Relaxed structures from a DFT study of gaseous AlF(NH2)2; name: diamidofluoroaluminium

They can include metastable forms and fragments. An ion may have rearranged or come apart. Learned potentials proposed many of the starting structures.

The neutral form of AlF(NH2)2 (1 Al, 1 F, 4 H and 2 N atoms, singlet), relaxed in ωB97X-D3(BJ):
8
pbc="F F F"
Al 0.181 -0.417 0.299
F 0.719 -1.696 1.205
N 0.982 -0.092 -1.237
H 0.753 0.655 -1.871
H 1.742 -0.644 -1.6
N -1.166 0.53 0.926
H -1.629 0.333 1.799
H -1.581 1.331 0.48

The cation of AlF(NH2)2 (1 Al, 1 F, 4 H and 2 N atoms, charge +1, doublet), relaxed in ωB97X-D3(BJ):
8
pbc="F F F"
Al 0.376 -0.565 0.302
F 0.681 -1.66 1.459
N 0.98 -0.038 -1.228
H 0.599 0.708 -1.792
H 1.785 -0.439 -1.691
N -1.165 0.463 0.861
H -1.648 0.31 1.752
H -1.608 1.221 0.337

The anion of AlF(NH2)2 (1 Al, 1 F, 4 H and 2 N atoms, charge -1, doublet), relaxed in ωB97X-D3(BJ):
8
pbc="F F F"
Al -0.136 -0.714 0.1
F 0.772 -1.873 0.967
N 0.986 0.122 -1.103
H 0.549 0.562 -1.903
H 1.754 -0.439 -1.451
N -1.005 0.527 1.144
H -1.951 0.334 1.443
H -0.97 1.481 0.803
